Relaxed structures: C2/m In2Si2O7(110) on I4/mmm Ba2ZrS4(001)

4 cells of In2Si2O7(110) on 4 of Ba2ZrS4(001), with [1-14] along [010]; the film is strained by +2.0% and −5.0% in the plane and +1.6% along its normal. The learned potential PET-MAD placed the film on the substrate, for up to three pairs of terminations. DFT then relaxed up to 6 Å on each side of the interface, with the rest of the substrate held and the rest of the film rigid, and the same atoms of each slab alone.

The interface (24 Ba, 32 In, 112 O, 48 S, 32 Si and 12 Zr atoms), relaxed in r2SCAN+rVV10:
260
Lattice="-9.917 0 0 -4.9585 -9.917 0 0 0 57.6" pbc="T T F"
S -9.923 -4.964 7.267
S -4.964 -4.964 7.267
S -4.964 -0.006 7.267
S -0.006 -0.006 7.267
Ba -12.389 -7.439 7.701
Ba -7.431 -7.439 7.701
Ba -7.431 -2.481 7.701
Ba -2.472 -2.481 7.701
S -9.911 -7.441 9.84
S -4.952 -7.441 9.84
S -12.395 -4.961 9.839
Zr -9.914 -4.96 9.804
S -7.437 -4.961 9.839
Zr -4.955 -4.96 9.804
S -9.911 -2.482 9.84
S -4.952 -2.482 9.84
Zr -9.914 -0.002 9.804
S -7.437 -0.002 9.839
Zr -4.955 -0.002 9.804
S -2.478 -0.002 9.839
Ba -12.396 -7.438 12.076
Ba -7.438 -7.438 12.076
Ba -7.438 -2.479 12.076
Ba -2.479 -2.479 12.076
S -9.917 -4.958 12.419
S -4.958 -4.958 12.419
S -4.959 0 12.419
S 0 0 12.419
S -12.396 -7.438 15.142
S -7.438 -7.438 15.142
S -7.438 -2.479 15.142
S -2.479 -2.479 15.142
Ba -9.917 -4.958 15.485
Ba -4.958 -4.958 15.485
Ba -4.959 0 15.485
Ba 0 0 15.485
Zr -12.396 -7.438 17.721
S -9.917 -7.438 17.721
Zr -7.438 -7.438 17.721
S -4.958 -7.438 17.721
S -7.438 -4.958 17.721
S -2.479 -4.958 17.721
S -9.917 -2.479 17.721
Zr -7.438 -2.479 17.721
S -4.958 -2.479 17.721
Zr -2.479 -2.479 17.721
S -7.438 0 17.721
S -2.479 0 17.721
Ba -9.917 -4.958 19.958
Ba -4.958 -4.958 19.958
Ba -4.958 0 19.958
Ba 0 0 19.958
S -12.396 -7.438 20.301
S -7.438 -7.438 20.301
S -7.438 -2.479 20.301
S -2.479 -2.479 20.301
S -9.917 -4.958 23.024
S -4.958 -4.958 23.024
S -4.958 0 23.024
S 0 0 23.024
Ba -12.396 -7.438 23.367
Ba -7.438 -7.438 23.367
Ba -7.438 -2.479 23.367
Ba -2.479 -2.479 23.367
S -9.9 -7.446 25.372
S -12.372 -5.058 25.444
S -7.469 -9.888 25.544
Zr -4.877 -4.93 25.471
Zr -0.059 -0.006 25.547
Zr -9.976 -9.911 25.614
S -7.512 -0.071 25.562
S -5.038 -7.408 25.734
Zr -9.911 -5.036 25.694
S -10.052 -2.507 25.705
S -7.372 -4.935 25.751
S -4.967 -2.497 25.759
Ba -12.438 -7.55 27.84
Ba -7.778 -2.523 27.824
Ba -7.512 -7.51 27.889
S -10.006 -9.569 28.023
S -9.839 -5.338 28.212
Ba -2.624 -1.869 28.171
S -0.027 -0.012 28.237
S -3.731 -4.763 28.39
O -7.638 -9.719 30.172
O -11.513 -7.276 30.219
O -1.53 -2.963 30.327
O -8.681 -2.478 30.259
O -4.132 -7.899 30.388
O -7.682 -6.046 30.417
O -5.778 -4.069 30.408
O -5.017 -1.146 30.614
In -5.612 -9.324 30.716
In -3.398 -4.231 30.723
In -9.648 -6.636 30.757
Si -10.089 -2.585 31.138
In -6.717 -2.216 31.106
Si -12.757 -7.461 31.241
Si -3.917 -0.098 31.212
Si -6.682 -5.112 31.301
O -9.362 -8.556 31.796
O -10.233 -1.124 31.897
O -12.911 -5.991 31.956
O -5.831 -6.109 32.256
O -7.321 -3.985 32.297
O -12.395 -8.561 32.362
O -9.954 -3.631 32.359
O -3.363 -0.844 32.563
O -6.073 -8.682 32.738
O -3.656 -3.561 32.693
O -9.831 -6.175 32.805
O -7.306 -1.272 32.849
Si -6.094 -7.213 33.434
Si -12.349 -9.698 33.508
Si -9.907 -4.719 33.544
Si -3.629 -2.149 33.506
In -9.418 -8.039 33.932
In -3.273 -5.53 33.985
In -0.775 -0.599 33.952
In -7.017 -3.116 34.119
O -7.502 -7.035 34.23
O -5.035 -2.106 34.316
O -13.716 -9.617 34.37
O -11.06 -9.326 34.431
O -11.299 -4.643 34.361
O -4.866 -6.874 34.454
O -2.366 -1.926 34.508
O -8.722 -4.351 34.601
O -8.739 -9.428 35.578
O -6.093 -9.15 35.577
O -12.458 -6.949 35.578
O -9.812 -6.671 35.577
O -6.26 -4.47 35.578
O -3.614 -4.192 35.577
O -9.979 -1.99 35.578
O -7.333 -1.712 35.577
In -4.176 -8.257 36.006
In -7.894 -5.778 36.006
In -1.696 -3.298 36.006
In -5.415 -0.819 36.006
Si -7.432 -9.065 36.474
Si -11.151 -6.586 36.474
Si -4.953 -4.107 36.474
Si -8.672 -1.628 36.474
O -7.525 -7.622 37.216
O -11.244 -5.143 37.216
O -5.046 -2.664 37.216
O -8.765 -0.185 37.216
O -11.038 -7.703 37.625
O -4.84 -5.224 37.625
O -8.559 -2.745 37.625
O -2.36 -0.265 37.625
O -4.632 -7.788 38.027
O -8.351 -5.309 38.027
O -2.153 -2.83 38.027
O -5.872 -0.35 38.027
Si -10.922 -8.825 38.77
Si -4.723 -6.346 38.77
Si -8.442 -3.866 38.77
Si -2.244 -1.387 38.77
In -14.177 -9.634 39.238
In -7.979 -7.155 39.238
In -11.698 -4.676 39.238
In -5.5 -2.197 39.238
O -12.261 -8.74 39.667
O -9.615 -8.462 39.666
O -6.063 -6.261 39.667
O -3.417 -5.982 39.666
O -9.782 -3.782 39.667
O -7.135 -3.503 39.666
O -3.583 -1.302 39.667
O -0.937 -1.024 39.666
O -7.308 -8.544 40.841
O -4.662 -8.266 40.84
O -11.027 -6.065 40.841
O -8.381 -5.787 40.84
O -4.829 -3.586 40.841
O -2.183 -3.308 40.84
O -8.548 -1.106 40.841
O -5.902 -0.828 40.84
In -8.943 -9.852 41.269
In -12.661 -7.373 41.269
In -6.463 -4.894 41.269
In -10.182 -2.414 41.269
Si -6.001 -8.181 41.738
Si -9.72 -5.702 41.738
Si -3.522 -3.223 41.738
Si -7.241 -0.744 41.738
O -12.292 -9.218 42.48
O -6.094 -6.738 42.48
O -9.813 -4.259 42.48
O -3.615 -1.78 42.48
O -5.888 -9.298 42.888
O -9.607 -6.819 42.888
O -3.408 -4.34 42.888
O -7.127 -1.861 42.888
O -9.399 -9.383 43.29
O -13.118 -6.904 43.29
O -6.92 -4.425 43.29
O -10.639 -1.946 43.29
Si -9.49 -7.941 44.033
Si -3.292 -5.462 44.033
Si -7.011 -2.982 44.033
Si -0.813 -0.503 44.033
In -12.746 -8.75 44.501
In -6.548 -6.271 44.501
In -10.266 -3.792 44.501
In -4.068 -1.313 44.501
O -10.83 -7.856 44.931
O -8.183 -7.578 44.93
O -4.631 -5.377 44.931
O -11.902 -5.098 44.93
O -8.35 -2.898 44.931
O -5.704 -2.619 44.93
O -2.152 -0.418 44.931
O -9.423 -0.14 44.93
O -5.846 -7.672 46.035
O -9.565 -5.192 46.035
O -3.367 -2.713 46.035
O -7.086 -0.234 46.035
O -13.114 -7.459 46.185
O -6.916 -4.98 46.185
O -10.635 -2.501 46.185
O -4.437 -0.021 46.185
In -7.487 -8.945 46.522
In -11.206 -6.465 46.522
In -5.008 -3.986 46.522
In -8.727 -1.507 46.522
Si -10.784 -9.806 47.002
Si -4.586 -7.326 47.002
Si -8.304 -4.847 47.002
Si -2.106 -2.368 47.002
O -10.786 -8.317 47.658
O -4.588 -5.838 47.658
O -8.307 -3.358 47.658
O -2.109 -0.879 47.658
O -4.708 -8.396 48.205
O -8.427 -5.917 48.205
O -2.229 -3.437 48.205
O -5.948 -0.958 48.205
O -7.664 -8.373 48.597
O -11.383 -5.893 48.597
O -5.185 -3.414 48.597
O -8.904 -0.935 48.597
Si -14.176 -9.423 49.387
Si -7.978 -6.944 49.387
Si -11.697 -4.464 49.387
Si -5.498 -1.985 49.387
In -11.148 -7.75 49.631
In -4.95 -5.271 49.631
In -8.668 -2.791 49.631
In -2.47 -0.312 49.631
O -12.864 -8.77 50.108
O -6.666 -6.29 50.108
O -10.385 -3.811 50.108
O -4.187 -1.332 50.108
O -5.539 -9.789 50.337
O -9.258 -7.309 50.337
O -3.06 -4.83 50.337
O -6.779 -2.351 50.337

The strained slab of C2/m In2Si2O7(110) alone (32 In, 112 O and 32 Si atoms), relaxed in r2SCAN+rVV10:
176
Lattice="-9.917 0 0 -4.9585 -9.917 0 0 0 33.6" pbc="T T F"
O -7.673 -9.691 6.723
O -11.392 -7.212 6.723
O -5.194 -4.732 6.723
O -8.913 -2.253 6.723
O -13.981 -8.239 6.958
O -7.783 -5.76 6.958
O -11.502 -3.281 6.958
O -5.304 -0.801 6.958
In -5.787 -9.254 7.42
In -9.506 -6.775 7.42
In -3.308 -4.296 7.42
In -7.027 -1.817 7.42
Si -12.671 -7.577 7.674
Si -6.473 -5.098 7.674
Si -10.192 -2.619 7.674
Si -3.994 -0.14 7.674
O -9.264 -8.625 8.461
O -12.983 -6.146 8.461
O -6.785 -3.666 8.461
O -10.504 -1.187 8.461
O -12.215 -8.593 8.862
O -6.017 -6.114 8.862
O -9.736 -3.634 8.862
O -3.538 -1.155 8.862
O -6.145 -8.682 9.391
O -9.864 -6.203 9.391
O -3.665 -3.724 9.391
O -7.384 -1.244 9.391
Si -12.345 -9.673 10.053
Si -6.147 -7.194 10.053
Si -9.866 -4.714 10.053
Si -3.668 -2.235 10.053
In -9.443 -8.054 10.533
In -3.245 -5.575 10.533
In -6.964 -3.096 10.533
In -0.766 -0.617 10.533
O -13.734 -9.544 10.87
O -7.536 -7.065 10.87
O -11.255 -4.586 10.87
O -5.056 -2.106 10.87
O -11.085 -9.329 11.025
O -4.887 -6.85 11.025
O -8.606 -4.371 11.025
O -2.408 -1.891 11.025
O -8.744 -9.424 12.124
O -6.097 -9.146 12.123
O -12.463 -6.945 12.124
O -9.816 -6.667 12.123
O -6.265 -4.466 12.124
O -3.618 -4.188 12.123
O -9.983 -1.986 12.124
O -7.337 -1.708 12.123
In -4.18 -8.253 12.552
In -7.899 -5.773 12.552
In -1.701 -3.294 12.552
In -5.42 -0.815 12.552
Si -7.437 -9.061 13.02
Si -11.156 -6.582 13.02
Si -4.958 -4.103 13.02
Si -8.676 -1.623 13.02
O -7.53 -7.618 13.762
O -11.249 -5.139 13.762
O -5.051 -2.66 13.762
O -8.769 -0.181 13.762
O -11.042 -7.699 14.171
O -4.844 -5.22 14.171
O -8.563 -2.74 14.171
O -2.365 -0.261 14.171
O -4.637 -7.784 14.573
O -8.356 -5.305 14.573
O -2.158 -2.825 14.573
O -5.876 -0.346 14.573
Si -10.926 -8.821 15.316
Si -4.728 -6.341 15.316
Si -8.447 -3.862 15.316
Si -2.249 -1.383 15.316
In -14.181 -9.63 15.784
In -7.983 -7.151 15.784
In -11.702 -4.672 15.784
In -5.504 -2.193 15.784
O -12.265 -8.736 16.213
O -9.619 -8.458 16.212
O -6.067 -6.257 16.213
O -3.421 -5.978 16.212
O -9.786 -3.778 16.213
O -7.14 -3.499 16.212
O -3.588 -1.298 16.213
O -0.942 -1.02 16.212
O -7.313 -8.54 17.387
O -4.666 -8.262 17.386
O -11.032 -6.061 17.387
O -8.385 -5.783 17.386
O -4.833 -3.582 17.387
O -2.187 -3.303 17.386
O -8.552 -1.102 17.387
O -5.906 -0.824 17.386
In -8.947 -9.848 17.815
In -12.666 -7.369 17.815
In -6.468 -4.889 17.815
In -10.186 -2.41 17.815
Si -6.006 -8.177 18.284
Si -9.725 -5.698 18.284
Si -3.526 -3.219 18.284
Si -7.245 -0.74 18.284
O -12.297 -9.213 19.026
O -6.099 -6.734 19.026
O -9.817 -4.255 19.026
O -3.619 -1.776 19.026
O -5.892 -9.294 19.434
O -9.611 -6.815 19.434
O -3.413 -4.336 19.434
O -7.132 -1.856 19.434
O -9.404 -9.379 19.836
O -13.123 -6.9 19.836
O -6.924 -4.421 19.836
O -10.643 -1.941 19.836
Si -9.495 -7.937 20.579
Si -3.297 -5.457 20.579
Si -7.016 -2.978 20.579
Si -0.818 -0.499 20.579
In -12.75 -8.746 21.047
In -6.552 -6.267 21.047
In -10.271 -3.788 21.047
In -4.073 -1.309 21.047
O -10.834 -7.852 21.477
O -8.188 -7.574 21.476
O -4.636 -5.373 21.477
O -11.907 -5.094 21.476
O -8.355 -2.893 21.477
O -5.709 -2.615 21.476
O -2.157 -0.414 21.477
O -9.428 -0.136 21.476
O -5.85 -7.668 22.581
O -9.569 -5.188 22.581
O -3.371 -2.709 22.581
O -7.09 -0.23 22.581
O -13.119 -7.455 22.731
O -6.921 -4.976 22.731
O -10.64 -2.497 22.731
O -4.441 -0.017 22.731
In -7.492 -8.941 23.068
In -11.211 -6.461 23.068
In -5.013 -3.982 23.068
In -8.732 -1.503 23.068
Si -10.788 -9.801 23.548
Si -4.59 -7.322 23.548
Si -8.309 -4.843 23.548
Si -2.111 -2.364 23.548
O -10.791 -8.313 24.204
O -4.593 -5.834 24.204
O -8.312 -3.354 24.204
O -2.113 -0.875 24.204
O -4.713 -8.392 24.751
O -8.432 -5.912 24.751
O -2.234 -3.433 24.751
O -5.952 -0.954 24.751
O -7.669 -8.368 25.143
O -11.388 -5.889 25.143
O -5.19 -3.41 25.143
O -8.909 -0.931 25.143
Si -14.18 -9.419 25.933
Si -7.982 -6.939 25.933
Si -11.701 -4.46 25.933
Si -5.503 -1.981 25.933
In -11.152 -7.746 26.177
In -4.954 -5.266 26.177
In -8.673 -2.787 26.177
In -2.475 -0.308 26.177
O -12.869 -8.765 26.654
O -6.671 -6.286 26.654
O -10.39 -3.807 26.654
O -4.192 -1.328 26.654
O -5.543 -9.784 26.883
O -9.262 -7.305 26.883
O -3.064 -4.826 26.883
O -6.783 -2.347 26.883
